Relaxed structures: amorphous SiO2/HfO2 with an oxide layer of 75% Na and 25% Ba

Each slab has the added oxide between SiO2 below and HfO2 above. Learned potentials melted, quenched and relaxed it. DFT then relaxed only its middle, for up to 12 steps.

A slab (Ba2Hf24Na6O101Si24), relaxed in r2SCAN:
157
Lattice="10.5 0 0 0 10.5 0 0 0 28" pbc="T T F"
O 2.688 8.373 5.009
O 5.634 8.903 5.049
O 8.114 7.74 5.106
O 8.917 5.226 5.341
O 0.233 7.231 5.331
O 9.83 2.774 5.554
O 2.514 5.866 5.679
Si 4.132 8.754 5.711
O 1.936 1.716 5.83
O 7.098 3.295 5.758
Si 9.237 6.753 5.769
Si 1.753 7.309 5.857
Si 7.04 8.724 5.853
O 4.581 2.198 6.019
O 4.945 4.82 6
Si 8.638 3.799 6.055
O 7.721 10.191 6.072
O 3.812 10.216 6.319
O 10.269 0.332 6.425
Si 0.407 1.832 6.381
Si 5.612 3.394 6.423
Si 3.354 1.25 6.53
Si 3.883 5.871 6.574
O 4.424 7.41 6.599
Si 8.854 0.055 7.185
O 9.16 6.843 7.392
O 6.888 8.104 7.375
O 1.863 7.658 7.476
O 8.757 3.938 7.682
O 0.353 2.418 7.919
O 8.46 1.379 8.035
O 5.71 3.415 8.027
O 3.043 1.366 8.099
O 3.432 5.638 8.129
Si 8.254 7.881 8.247
O 9.001 9.326 8.229
Si 9.342 2.672 8.513
Si 2.546 6.866 8.754
Na 1.57 9.725 8.903
O 1.317 6.077 9.485
Si 3.735 1.278 9.593
O 6.361 5.227 9.589
O 5.187 1.888 9.727
Si 5.692 3.639 9.718
O 7.848 7.391 9.708
O 2.916 8.074 9.713
O 5.192 7.637 9.895
O 9.336 2.817 10.08
O 3.836 10.25 10.136
Si 6.436 6.668 10.254
O 2.607 2.149 10.4
O 4.295 4.144 10.457
Na 6.564 0.442 10.703
Si 4.208 8.701 10.761
O 6.711 3.228 10.985
Si 1.084 5.838 11.055
Si 3.094 3.475 11.277
O 10.192 5.031 11.256
Si 9.893 3.433 11.485
O 2.215 4.829 11.639
O 5.595 9.185 11.736
O 0.92 7.252 11.829
O 6.561 6.723 11.889
O 0.573 2.526 11.984
O 3.275 8.403 12.127
O 1.169 10.024 12.155
Si 7.236 2.79 12.45
Si 1.711 8.525 12.53
O 7.314 1.214 12.64
O 8.707 3.508 12.562
O 3.323 2.741 12.695
Na 8.584 6.015 12.706
Si 6.475 8.189 12.732
Na 9.178 10.479 12.841
Hf 1.848 1.304 13.038
O 7.987 8.593 13.072
O 6.449 3.419 13.739
Na 3.67 4.509 13.993
O 5.658 7.991 14.117
O 1.365 8.339 14.108
O 2.977 0.66 14.54
O 0.678 1.778 14.573
O 8.104 5.335 14.842
Ba 5.624 0.848 14.888
Si 6.824 4.396 15.049
O 5.409 5.175 15.192
O 2.955 6.257 15.547
Hf 4.934 7.045 15.745
Ba 8.617 8.027 15.709
O 3.324 3.077 15.753
Na 9.901 4.522 15.939
Hf 1.959 8.018 15.931
Hf 1.962 1.636 16.041
O 6.996 3.365 16.334
O 3.782 8.715 16.382
O 7.399 10.094 16.459
O 0.597 6.842 16.76
O 6.591 7.179 16.812
O 1.543 10.095 16.84
O 1.206 3.398 16.986
Hf 3.171 4.575 17.146
O 5.01 0.621 17.531
O 4.383 6.182 17.67
O 4.545 3.527 18.046
Hf 6.409 3.235 18.249
Hf 3.588 9.896 18.163
Hf 6.703 10.141 18.227
O 10.227 1.536 18.399
O 9.835 5.034 18.423
O 10.036 8.569 18.407
Hf 0.32 6.78 18.735
Hf 5.977 6.889 18.666
O 5.098 8.761 18.737
Hf 0.528 10.262 18.692
O 2.349 1.025 18.848
Hf 0.363 3.413 18.775
O 7.295 1.497 18.915
O 1.963 4.973 18.893
O 6.99 5.015 18.93
O 2.103 8.505 18.929
O 7.506 8.373 18.991
O 3.896 3.212 20.535
O 9.147 3.205 20.537
O 3.902 6.705 20.535
O 9.151 6.707 20.535
O 3.901 10.203 20.538
O 9.15 10.204 20.537
O 1.371 3.206 20.732
O 6.622 3.206 20.731
O 1.377 6.708 20.727
O 6.626 6.707 20.734
O 1.375 10.206 20.733
O 6.625 10.205 20.729
Hf 2.487 1.456 21.021
Hf 7.739 1.456 21.021
Hf 2.49 4.957 21.019
Hf 7.738 4.956 21.02
Hf 2.494 8.457 21.021
Hf 7.743 8.456 21.022
Hf 5.151 3.206 22.119
Hf 10.402 3.205 22.121
Hf 5.155 6.706 22.121
Hf 10.408 6.706 22.116
Hf 5.158 10.204 22.119
Hf 10.405 10.204 22.121
O 1.051 1.455 22.548
O 3.861 1.462 22.49
O 6.301 1.454 22.544
O 9.11 1.457 22.494
O 1.052 4.957 22.542
O 3.858 4.959 22.495
O 6.3 4.955 22.545
O 9.111 4.959 22.491
O 1.058 8.454 22.544
O 3.867 8.455 22.495
O 6.308 8.457 22.546
O 9.117 8.457 22.494

A slab (Ba2Hf24Na6O101Si24), relaxed in r2SCAN:
157
Lattice="10.5 0 0 0 10.5 0 0 0 29" pbc="T T F"
O 8.064 9.692 5.384
O 6.904 7.275 5.625
O 8.141 2.042 5.825
O 1.685 6.778 5.895
O 9.667 7.594 5.9
O 1.143 9.414 5.889
O 4.306 6.373 6.022
Si 8.178 8.204 6.089
O 1.596 1.596 6.203
O 2.412 4.269 6.263
Si 8.206 0.493 6.379
Si 0.683 7.931 6.423
Si 2.838 5.842 6.549
O 10.346 3.455 6.578
Si 5.647 7.048 6.678
Si 0.858 0.258 6.771
Si 1.409 3.101 6.836
O 9.749 0.4 6.893
Si 8.802 3.103 6.902
O 8.108 4.556 7.077
O 5.395 8.51 7.407
O 6.993 0.261 7.474
O 7.948 8.412 7.71
O 6.148 6.028 7.826
O 2.857 6.079 8.143
O 0.767 7.976 8.053
Si 6.639 9.309 8.142
O 8.52 2.298 8.299
O 1.36 10.481 8.294
O 1.627 2.932 8.423
Si 7.375 5.182 8.394
Si 0.899 9.18 9.144
O 6.852 3.969 9.328
O 8.377 6.007 9.39
Si 7.746 2.652 9.632
Si 3.205 5.728 9.704
O 6.226 9.49 9.679
O 9.888 9.451 9.706
Si 2.441 2.827 9.862
O 3.434 4.152 9.87
O 6.787 1.474 10.117
O 3.345 1.595 10.146
O 4.491 6.447 10.38
O 1.829 8.936 10.432
Na 3.834 10.033 10.392
O 1.934 6.186 10.622
O 8.883 2.956 10.706
Si 6.644 0.048 10.854
Si 8.194 6.394 10.96
O 1.363 3.126 11.105
O 6.791 7.135 11.155
Si 9.378 9.174 11.203
O 9.25 7.561 11.431
O 8.043 10.021 11.505
Na 4.973 2.456 11.68
Si 5.281 6.975 11.726
O 5.571 0.23 11.98
O 8.437 5.157 11.99
Si 1.529 9.18 12.055
Si 8.573 3.504 12.198
Si 1.803 6.229 12.229
O 10.494 9.735 12.233
O 4.56 8.286 12.261
Si 0.932 3.521 12.601
O 2.6 10.173 12.591
O 0.687 5.157 12.692
O 1.395 7.702 12.743
O 7.306 2.82 12.845
O 9.928 3.053 13.017
O 3.086 5.741 13.023
O 5.542 5.939 12.99
Na 7.665 0.538 13.543
Hf 4.404 9.899 13.617
O 2.006 3.025 13.714
Na 9.479 6.479 13.723
O 4.208 1.441 14.013
Si 4.335 5.603 14.038
O 4.443 3.993 14.348
Si 3.394 2.714 14.524
O 6.179 9.465 14.534
O 3.248 9.135 15.059
Ba 7.196 3.249 15.368
O 4.249 6.466 15.375
O 8.799 5.112 15.46
O 8.929 8.158 15.563
Na 0.824 9.492 15.614
O 8.398 0.499 15.721
O 3.09 2.65 16.124
Hf 7.242 9.164 16.147
Hf 3.748 8.042 16.612
Hf 9.014 6.497 16.75
O 0.513 6.306 17.042
O 5.893 1.183 17.069
O 5.246 9.127 17.244
O 7.142 7.371 17.271
O 0.433 0.579 17.44
Hf 8.985 0.852 17.517
O 5.92 3.849 17.532
O 2.049 8.796 17.522
Hf 4.47 2.474 17.566
Ba 0.759 3.709 17.965
O 8.579 2.686 18.055
O 7.724 9.985 18.117
O 3.346 6.739 18.292
O 3.731 0.732 18.619
O 8.31 5.347 18.562
Hf 1.007 7.343 18.667
O 3.474 3.806 18.799
O 9.447 7.631 18.756
Hf 5.777 10.479 18.752
Hf 1.763 0.12 18.901
Hf 7.14 3.789 19.071
Hf 7.523 7.214 19.24
O 1.178 1.812 19.74
O 6.034 1.971 19.664
Hf 3.569 5.51 19.698
O 1.424 5.59 19.709
O 5.942 5.507 19.786
O 6.191 8.759 19.795
O 1.009 9.049 19.821
Na 3.549 2.136 20.346
O 2.358 0.185 21.411
O 7.607 0.191 21.419
O 2.358 3.692 21.412
O 7.613 3.689 21.42
O 2.362 7.188 21.412
O 7.613 7.182 21.416
O 5.082 0.191 21.614
O 10.328 0.188 21.603
O 5.083 3.688 21.605
O 10.334 3.692 21.616
O 5.086 7.188 21.613
O 10.334 7.192 21.608
Hf 0.943 1.938 21.892
Hf 6.198 1.94 21.903
Hf 0.949 5.442 21.897
Hf 6.2 5.437 21.9
Hf 0.947 8.942 21.893
Hf 6.196 8.939 21.9
Hf 3.607 0.188 22.998
Hf 8.861 0.187 23
Hf 3.61 3.688 22.996
Hf 8.861 3.689 23.006
Hf 3.61 7.187 22.999
Hf 8.863 7.188 23.001
O 2.311 1.938 23.364
O 4.752 1.943 23.424
O 7.564 1.942 23.379
O 10.006 1.934 23.42
O 2.312 5.443 23.374
O 4.754 5.434 23.419
O 7.564 5.438 23.378
O 10.008 5.443 23.425
O 2.314 8.94 23.368
O 4.756 8.938 23.424
O 7.567 8.938 23.37
O 10.009 8.941 23.421

A slab (Ba2Hf24Na6O101Si24), relaxed in r2SCAN:
157
Lattice="10.5 0 0 0 10.5 0 0 0 29" pbc="T T F"
O 3.106 8.949 5.426
O 0.48 10.253 5.455
O 5.95 8.423 5.577
O 4.925 0.256 5.906
O 8.492 9.428 6.013
Si 4.584 9.181 6.104
Si 1.683 9.349 6.149
O 8.967 1.576 6.155
Si 9.61 0.079 6.333
O 7.892 6.78 6.252
Si 7.364 8.308 6.421
O 0.907 7.991 6.542
O 6.48 2.259 6.669
O 8.209 4.13 6.845
O 10.202 5.732 6.964
Si 5.309 1.259 7.11
Si 8.014 2.541 7.077
Si 8.597 5.654 7.196
O 3.987 2.076 7.479
O 2.145 10.183 7.461
Si 0.682 6.831 7.62
O 4.511 8.769 7.698
O 10.131 0.107 7.89
O 2.105 6.207 7.992
O 7.072 8.589 8.004
O 5.833 0.377 8.373
O 1.533 2.036 8.439
Si 1.116 0.447 8.454
O 8.243 2.182 8.649
Si 5.747 9.278 8.643
Si 3.064 2.583 8.677
O 3.358 4.165 8.745
O 8.265 6.064 8.745
O 0.012 7.313 9.025
Si 2.675 5.5 9.312
Na 9.445 3.673 9.763
O 3.94 6.447 9.833
Si 9.15 6.895 9.809
O 3.721 1.854 9.95
Na 6.418 2.315 9.893
O 1.244 10.346 9.959
O 5.339 8.777 10.1
O 8.382 8.151 10.488
O 1.821 5.187 10.691
Si 4.829 7.381 10.801
O 10.124 1.585 10.956
O 9.391 5.774 10.98
O 6.293 6.757 11.25
Si 0.877 0.582 11.354
O 7.5 0.652 11.368
O 7.975 3.209 11.496
Si 3.757 1.669 11.572
Si 8.638 1.803 11.668
O 4.836 0.436 11.803
Si 7.397 7.855 11.765
O 2.23 1.222 11.958
O 4.056 7.742 12.164
O 4.24 2.987 12.257
Si 6.314 0.163 12.406
Si 1.677 5.214 12.37
O 6.677 9.069 12.545
Si 9.508 6.021 12.604
O 0.313 10.149 12.582
O 0.58 6.413 12.761
O 8.447 7.252 12.866
O 0.975 3.905 12.996
O 9.134 1.579 13.246
O 2.994 5.673 13.218
Si 4.073 6.905 13.585
Ba 6.019 3.825 13.663
O 9.021 4.943 13.691
O 6.456 0.926 13.81
Si 10.176 0.39 13.881
O 5.498 6.346 14.04
Hf 10.072 3.303 14.457
O 0.582 1.434 14.702
O 9.099 10.022 14.713
O 3.482 7.834 14.776
Na 1.459 6.262 15.152
Hf 7.728 0.8 15.422
Na 2.852 1.519 15.363
O 8.236 2.77 15.422
Ba 7.706 7.186 15.385
O 4.133 3.514 15.741
O 10.352 7.598 15.727
O 0.335 4.105 16.051
O 6.403 10.068 16.274
Hf 3.812 8.284 16.71
O 3.054 10.05 16.831
Si 10.298 8.487 17.014
O 2.906 6.444 17.108
O 0.439 9.943 17.099
Na 7.441 4.074 17.173
Hf 3.933 4.528 17.3
O 8.441 0.621 17.386
O 5.697 5.431 17.555
O 9.026 5.662 17.61
O 8.713 8.443 17.572
O 5.544 8.14 17.716
Hf 10.419 4.179 17.995
Hf 7.11 9.605 18.115
O 2.003 4.456 18.387
O 0.413 7.752 18.432
Hf 1.896 9.961 18.532
O 0.751 2.251 18.57
O 4.196 3.101 18.714
O 8.828 3.133 18.679
O 2.971 8.316 18.805
Hf 9.284 1.272 19.072
Hf 2.063 6.499 19.067
Hf 5.746 6.655 19.182
Hf 8.959 6.871 19.164
O 3.197 0.692 19.429
Hf 2.49 2.574 19.507
O 7.273 8.047 19.504
Na 6.242 2.831 19.61
O 7.42 0.404 19.665
O 7.34 5.533 19.73
O 0.188 5.561 19.694
O 3.896 5.8 19.709
O 0.275 0.029 19.763
O 2.058 1.588 21.336
O 5.559 1.588 21.339
O 9.059 1.589 21.339
O 2.06 6.84 21.345
O 5.559 6.836 21.342
O 9.062 6.84 21.342
O 2.062 4.312 21.534
O 5.561 4.309 21.536
O 9.062 4.313 21.539
O 2.062 9.561 21.537
O 5.562 9.559 21.534
O 9.061 9.561 21.536
Hf 0.31 0.176 21.82
Hf 3.813 0.174 21.819
Hf 7.313 0.175 21.823
Hf 0.312 5.428 21.827
Hf 3.812 5.426 21.825
Hf 7.312 5.425 21.824
Hf 2.062 2.837 22.922
Hf 5.561 2.837 22.925
Hf 9.061 2.837 22.925
Hf 2.06 8.09 22.93
Hf 5.561 8.088 22.926
Hf 9.061 8.089 22.927
O 0.311 1.542 23.292
O 3.811 1.542 23.29
O 7.312 1.541 23.297
O 0.314 3.983 23.349
O 3.811 3.983 23.35
O 0.31 6.794 23.3
O 3.813 6.792 23.298
O 7.312 6.793 23.295
O 0.31 9.236 23.349
O 7.31 3.983 23.351
O 3.812 9.235 23.35
O 7.309 9.234 23.35

A slab (Ba2Hf24Na6O101Si24), relaxed in r2SCAN:
157
Lattice="10.5 0 0 0 10.5 0 0 0 29" pbc="T T F"
O 5.563 3.87 5.468
O 8.309 4.967 5.483
O 2.836 3.386 5.703
O 0.028 6.51 5.742
O 0.514 9.245 5.858
O 0.252 3.848 5.966
O 1.137 1.319 6.16
Si 7.028 4.199 6.17
Si 9.777 5.136 6.204
Si 4.324 3.213 6.345
O 6.629 0.207 6.363
O 9.182 0.542 6.382
O 7.637 2.713 6.379
Si 1.472 2.885 6.439
O 4.456 1.588 6.473
O 4.326 9.26 6.522
Si 0.607 7.782 6.572
Si 0.201 0.11 6.693
Si 5.103 0.162 6.915
Si 7.81 1.194 6.878
O 2.194 7.564 6.89
O 6.644 5.121 7.465
Si 3.623 8.075 7.461
O 4.559 6.758 7.674
O 4.365 4.037 7.767
O 9.522 5.233 7.792
O 10.154 7.907 7.896
O 1.792 2.909 8.031
Si 5.218 5.362 8.233
O 0.399 10.289 8.315
O 5.194 0.178 8.522
O 7.838 1.337 8.48
O 3.38 8.829 8.886
Si 10.381 8.952 9.128
Na 7.026 8.249 9.209
Si 8.966 5.355 9.305
Si 1.499 2.183 9.481
Si 3.862 10.294 9.484
O 2.654 0.928 9.58
O 10.373 1.861 9.62
Si 8.736 2.145 9.654
O 8.588 3.757 9.663
O 7.732 6.263 9.653
O 5.05 5.322 9.811
O 9.07 9.394 9.961
O 0.878 8.164 10.113
O 10.221 5.768 10.278
O 1.757 3.206 10.726
O 4.575 9.962 10.892
O 8.004 1.644 11.025
O 5.98 3.35 11.35
Si 5.127 4.734 11.302
Si 0.436 7.024 11.251
O 7.161 9.171 11.5
Si 8.785 9.015 11.553
O 9.323 7.498 11.731
O 1.534 5.803 11.757
Si 2.082 4.275 11.909
O 3.694 4.412 11.949
Si 5.735 9.791 12.014
Si 6.879 2.161 12.113
O 5.747 5.989 12.127
O 6.002 0.809 12.545
Ba 8.419 5.169 12.463
O 1.049 8.01 12.578
O 9.612 9.861 12.655
O 5.187 8.625 13.011
O 7.492 2.88 13.364
O 1.626 3.77 13.391
Si 5.591 7.051 13.42
Na 2.57 6.784 13.531
Si 0.375 9.156 13.53
O 7.12 6.989 13.92
O 1.391 10.2 14.162
O 4.511 6.458 14.407
O 10.202 8.359 14.81
Si 1.583 4.025 15.046
O 9.219 5.724 14.961
Na 8.559 2.976 15.183
Na 4.903 4.358 15.256
O 1.553 5.653 15.307
O 0.242 3.317 15.62
Ba 3.101 0.665 15.676
O 2.916 3.358 15.745
Hf 7.466 6.32 15.808
Hf 0.031 6.844 16.003
O 6.979 4.469 16.251
O 6.153 7.724 16.412
Na 10.27 10.063 16.371
Na 3.671 7.068 16.502
O 8.804 6.996 17.214
O 1.247 7.994 17.241
O 1.121 1.183 17.314
O 8.538 2.099 17.397
O 4.586 5.214 17.477
O 8.367 9.915 17.609
O 5.143 10.228 17.632
O 5.247 2.558 17.691
Hf 10.448 3.009 17.653
Hf 6.684 8.939 17.864
Hf 7.097 3.448 18.031
Hf 3.388 3.666 17.992
O 1.467 4.151 18.057
O 9.066 4.465 18.366
Hf 8.604 0.703 19.137
Hf 5.186 1.009 19.14
O 3.269 1.841 19.098
O 3.355 7.204 19.052
O 6.731 7.273 19.085
Hf 8.57 6.228 19.189
Hf 1.525 7.979 19.211
Hf 1.519 0.767 19.255
Hf 4.939 6.077 19.252
O 10.281 1.948 19.44
O 6.988 1.948 19.454
O 10.346 6.919 19.533
O 6.762 4.745 19.583
O 2.798 9.71 19.583
O 0.011 9.787 19.61
O 6.783 9.975 19.702
O 3.657 4.512 19.753
O 1.551 0.577 21.315
O 5.056 0.575 21.314
O 8.555 0.579 21.315
O 1.56 5.828 21.328
O 5.059 5.827 21.328
O 8.562 5.832 21.334
O 1.555 3.301 21.519
O 5.058 3.3 21.517
O 8.558 3.304 21.523
O 1.56 8.548 21.512
O 5.058 8.546 21.512
O 8.559 8.55 21.52
Hf 3.308 4.416 21.808
Hf 6.808 4.418 21.813
Hf 10.308 4.419 21.816
Hf 3.309 9.664 21.794
Hf 6.807 9.664 21.798
Hf 10.31 9.666 21.796
Hf 1.555 1.826 22.903
Hf 5.056 1.826 22.901
Hf 8.555 1.826 22.904
Hf 1.561 7.081 22.91
Hf 5.059 7.08 22.911
Hf 8.561 7.083 22.916
O 3.306 0.533 23.266
O 6.805 0.531 23.271
O 10.303 0.531 23.271
O 3.306 2.974 23.332
O 6.805 2.973 23.336
O 10.306 2.972 23.337
O 3.311 5.784 23.283
O 6.809 5.785 23.288
O 10.316 5.785 23.291
O 3.309 8.229 23.331
O 6.807 8.228 23.332
O 10.313 8.229 23.33

A slab (Ba2Hf24Na6O101Si24), relaxed in r2SCAN:
157
Lattice="10.5 0 0 0 10.5 0 0 0 28" pbc="T T F"
O 8.124 0.929 5.067
O 7.974 6.078 5.211
O 0.269 1.223 5.339
O 9.106 3.44 5.268
O 7.489 8.835 5.284
O 5.513 0.102 5.381
Si 9.298 1.867 5.705
Si 7.098 10.354 5.729
O 2.879 0.58 5.879
O 4.642 2.486 5.972
Si 8.251 4.642 5.99
O 5.643 7.14 6.005
Si 7.268 7.373 5.965
O 1.047 9.253 6.144
O 6.774 4.021 6.19
O 4.247 4.987 6.227
Si 1.318 0.357 6.26
Si 4.408 0.924 6.264
O 2.831 7.26 6.323
Si 4.265 6.544 6.647
Si 5.257 3.793 6.659
Si 1.547 7.996 7.05
O 7.22 0.104 7.341
O 9.171 1.807 7.326
O 0.276 7.023 7.333
O 9.016 5.047 7.379
O 8.074 7.434 7.398
O 1.049 0.831 7.797
O 4.71 0.629 7.854
Si 9.333 6.546 7.953
O 5.75 8.758 8.158
O 5.366 3.629 8.271
O 4.401 6.579 8.269
Si 6.03 10.327 8.395
Si 10.263 1.562 8.478
O 2.059 8.61 8.458
O 2.837 3.448 8.831
O 0.156 2.991 9.062
Si 5.023 7.788 9.232
O 9.498 0.621 9.52
O 9.216 6.498 9.531
Si 4.408 3.505 9.595
Si 1.541 3.364 9.811
O 6.338 0.191 9.881
Si 2.211 8.611 10.061
O 3.818 8.318 10.218
O 1.213 4.865 10.265
O 4.93 2.153 10.428
Ba 7.538 4.769 10.446
O 4.779 4.757 10.511
O 6.179 7.737 10.486
O 1.676 10.02 10.627
O 1.463 7.413 10.899
Si 8.873 0.562 10.997
O 1.69 2.225 10.976
O 8.283 9.539 11.15
Si 5.98 1.176 11.298
O 7.674 1.63 11.328
Na 9.625 7.811 11.25
Si 1.085 5.896 11.48
Si 6.794 8.923 11.538
Si 1.339 0.758 11.679
Na 4.382 6.495 11.829
O 10.178 0.777 11.945
O 5.85 10.13 12.078
O 10.224 5.899 12.293
O 2.264 5.331 12.461
O 5.678 1.895 12.836
O 7.242 7.999 12.806
O 2.078 0.57 13.038
O 6.734 4.353 13.108
Si 5.592 3.28 13.627
O 4.086 3.888 13.6
Na 0.028 4.249 13.767
Si 3.018 5.08 13.863
O 3.659 6.54 14.123
Si 7.58 8.097 14.427
Na 7.107 0.859 14.649
O 8.203 6.617 14.712
O 2.002 4.519 14.991
Hf 7.47 4.813 14.987
O 8.686 9.138 14.956
O 6.117 8.392 15.097
Ba 2.12 1.597 15.193
O 6.049 3.047 15.202
Na 10.361 7.243 15.274
O 9.082 3.776 15.411
O 5.677 5.505 15.606
Hf 4.655 7.183 15.739
O 0.515 0.069 16.534
O 7.59 0.417 16.784
O 3.243 8.136 16.768
O 3.564 0.296 16.898
O 3.731 5.641 17.012
O 0.314 5.661 16.992
Na 5.717 9.625 17.049
Hf 1.987 4.455 17.104
Hf 9.203 9.697 17.058
O 0.678 3.044 17.219
Hf 5.315 4.163 17.249
O 7.426 4.913 17.175
O 0.273 8.28 17.325
Hf 9.428 4.008 17.424
O 3.494 3.09 17.452
Hf 1.959 9.551 17.553
O 8.286 7.921 17.744
O 5.533 7.492 17.844
O 5.798 2.483 18.178
Hf 3.989 1.326 18.55
Hf 7.272 6.508 18.536
Hf 7.408 1.238 18.614
O 8.636 2.725 18.57
Hf 0.38 6.821 18.654
Hf 3.727 6.887 18.651
O 5.454 5.26 19.014
O 2.04 5.43 18.972
O 9.171 5.532 19.03
O 2.094 7.999 19.036
O 8.948 10.367 18.974
O 5.556 0.108 19.069
O 2.286 0.235 19.098
O 0.328 1.294 20.714
O 3.827 1.301 20.711
O 7.328 1.302 20.713
O 0.331 6.544 20.718
O 3.828 6.553 20.716
O 7.327 6.554 20.718
O 0.33 4.019 20.909
O 3.829 4.027 20.912
O 7.332 4.028 20.906
O 0.328 9.268 20.899
O 3.829 9.275 20.913
O 7.327 9.275 20.912
Hf 2.078 5.14 21.201
Hf 5.58 5.144 21.197
Hf 9.082 5.142 21.2
Hf 2.077 10.389 21.192
Hf 5.578 10.392 21.198
Hf 9.079 10.391 21.194
Hf 0.328 2.551 22.299
Hf 3.827 2.554 22.297
Hf 7.329 2.558 22.295
Hf 0.328 7.806 22.298
Hf 3.828 7.804 22.302
Hf 7.328 7.807 22.303
O 2.077 1.259 22.665
O 5.575 1.264 22.668
O 9.077 1.261 22.666
O 2.076 3.7 22.729
O 5.581 3.704 22.721
O 9.079 3.703 22.726
O 2.081 6.511 22.672
O 5.576 6.513 22.671
O 9.079 6.513 22.671
O 2.073 8.953 22.724
O 5.579 8.955 22.73
O 9.082 8.955 22.722

A slab (Ba2Hf24Na6O101Si24), relaxed in r2SCAN:
157
Lattice="10.5 0 0 0 10.5 0 0 0 28" pbc="T T F"
O 7.371 4.934 5.049
O 4.651 5.591 5.021
O 6.246 7.569 5.236
O 1.428 1.684 5.296
O 9.384 2.866 5.291
O 2.756 3.813 5.257
Si 6.162 5.963 5.538
O 9.777 0.232 5.561
O 4.251 1.66 5.723
Si 3.29 5.213 5.84
Si 10.389 1.69 5.865
Si 2.782 2.344 5.945
O 6.855 2.518 5.901
Si 8.045 3.649 5.877
O 2.093 6.323 5.852
O 6.211 10.37 5.862
O 8.3 8.687 6.009
O 0.492 8.458 6.199
Si 6.706 8.83 6.182
Si 5.757 1.38 6.336
Si 9.676 9.382 6.444
Si 1.117 7.121 6.891
O 6.214 5.723 7.144
O 8.59 4.231 7.317
O 3.717 4.89 7.37
O 10.267 6.33 7.377
O 10.495 1.789 7.496
O 2.528 2.356 7.564
O 6.161 8.542 7.679
O 5.701 1.542 7.949
O 9.468 9.701 8.015
Si 9.78 4.975 8.143
O 0.676 4.146 8.181
Si 5.046 5.304 8.175
O 2.06 7.514 8.162
Si 1.121 2.605 8.338
Na 3.475 0.053 8.829
O 5.611 3.973 8.897
Si 5.674 2.425 9.298
O 4.416 6.24 9.341
Si 6.33 8.789 9.341
Si 9.342 9.537 9.577
O 9.511 5.215 9.73
Si 1.426 7.808 9.676
O 1.365 2.013 9.815
O 7.808 9.289 9.819
O 5.191 9.739 9.78
O 10.377 8.309 9.866
O 4.354 1.883 10.091
O 6.436 7.342 10.165
O 6.954 2.318 10.276
O 2.392 8.963 10.255
O 9.777 0.286 10.478
O 1.298 6.449 10.538
Si 5.076 6.664 10.797
Si 0.142 5.371 10.982
O 1.118 4.117 11.231
Na 7.636 5.542 11.182
Si 1.358 2.552 11.367
Si 4.154 1.431 11.647
O 4.255 7.781 11.658
O 5.424 5.493 11.79
Si 3.105 8.93 11.769
Si 7.058 2.35 11.91
O 3.775 10.423 11.995
Si 9.589 0.664 12.057
O 2.818 2.315 12.068
O 0.142 1.929 12.212
O 8.036 1.138 12.339
O 9.763 5.661 12.268
O 5.489 2.012 12.422
Na 10.389 7.988 12.44
O 7.721 3.673 12.504
O 2.05 8.55 12.859
Na 4.338 4.028 13.071
O 9.853 10.055 13.111
Hf 8.876 4.505 14.087
O 7.892 6.179 14.472
Ba 5.228 7.057 14.481
Na 7.98 0.468 14.621
Na 1.697 6.256 14.645
O 10.145 7.515 14.563
O 7.565 8.765 14.921
O 0.123 4.248 15.009
O 3.805 4.865 14.982
Si 8.638 7.538 15.054
Ba 0.98 9.649 15.079
O 7.787 3.435 15.323
O 3.294 8.463 15.575
O 8.902 0.03 16.733
O 8.656 7.532 16.69
O 5.767 0.123 16.836
O 2.429 0.256 16.836
O 5.757 5.516 16.826
Hf 3.881 4.459 16.869
O 2.038 5.669 16.851
O 5.67 8.105 16.933
Hf 0.544 4.205 17.007
Hf 7.232 4.085 17.149
Hf 4.001 9.419 17.071
O 9.133 4.98 17.163
Hf 7.396 9.169 17.165
O 5.307 3.009 17.358
O 2.431 3.136 17.452
O 0.091 2.366 17.687
O 7.646 2.471 18.265
O 0.35 7.758 18.307
Hf 9.204 1.091 18.365
Hf 2.003 1.354 18.357
Hf 5.809 1.374 18.402
Hf 9.179 6.617 18.446
Hf 2.03 6.8 18.521
Hf 5.67 6.755 18.47
O 3.662 8.032 18.505
O 3.94 5.431 18.822
O 7.455 7.867 18.771
O 7.38 0.012 18.904
O 3.948 0.469 18.87
O 0.462 5.245 18.922
O 7.283 5.323 18.913
O 0.437 0.171 18.968
O 2.156 1.28 20.57
O 5.65 1.279 20.564
O 9.159 1.282 20.562
O 2.156 6.529 20.567
O 5.653 6.53 20.567
O 9.157 6.533 20.564
O 2.154 4.007 20.76
O 5.651 4.008 20.756
O 9.153 4.01 20.757
O 2.156 9.256 20.758
O 5.652 9.258 20.762
O 9.156 9.262 20.758
Hf 0.403 5.127 21.05
Hf 7.403 5.127 21.05
Hf 7.404 10.375 21.049
Hf 3.903 5.128 21.052
Hf 0.407 10.378 21.051
Hf 3.904 10.376 21.056
Hf 5.652 2.542 22.145
Hf 9.153 2.541 22.145
Hf 2.154 7.792 22.15
Hf 9.155 7.794 22.146
Hf 2.154 2.543 22.152
Hf 5.654 7.791 22.151
O 0.404 1.252 22.522
O 3.905 1.253 22.524
O 7.405 1.252 22.515
O 0.404 6.504 22.518
O 3.903 6.502 22.522
O 7.405 6.502 22.518
O 0.401 3.693 22.576
O 3.904 3.694 22.578
O 7.401 3.691 22.571
O 0.404 8.945 22.576
O 3.902 8.943 22.582
O 7.404 8.943 22.575
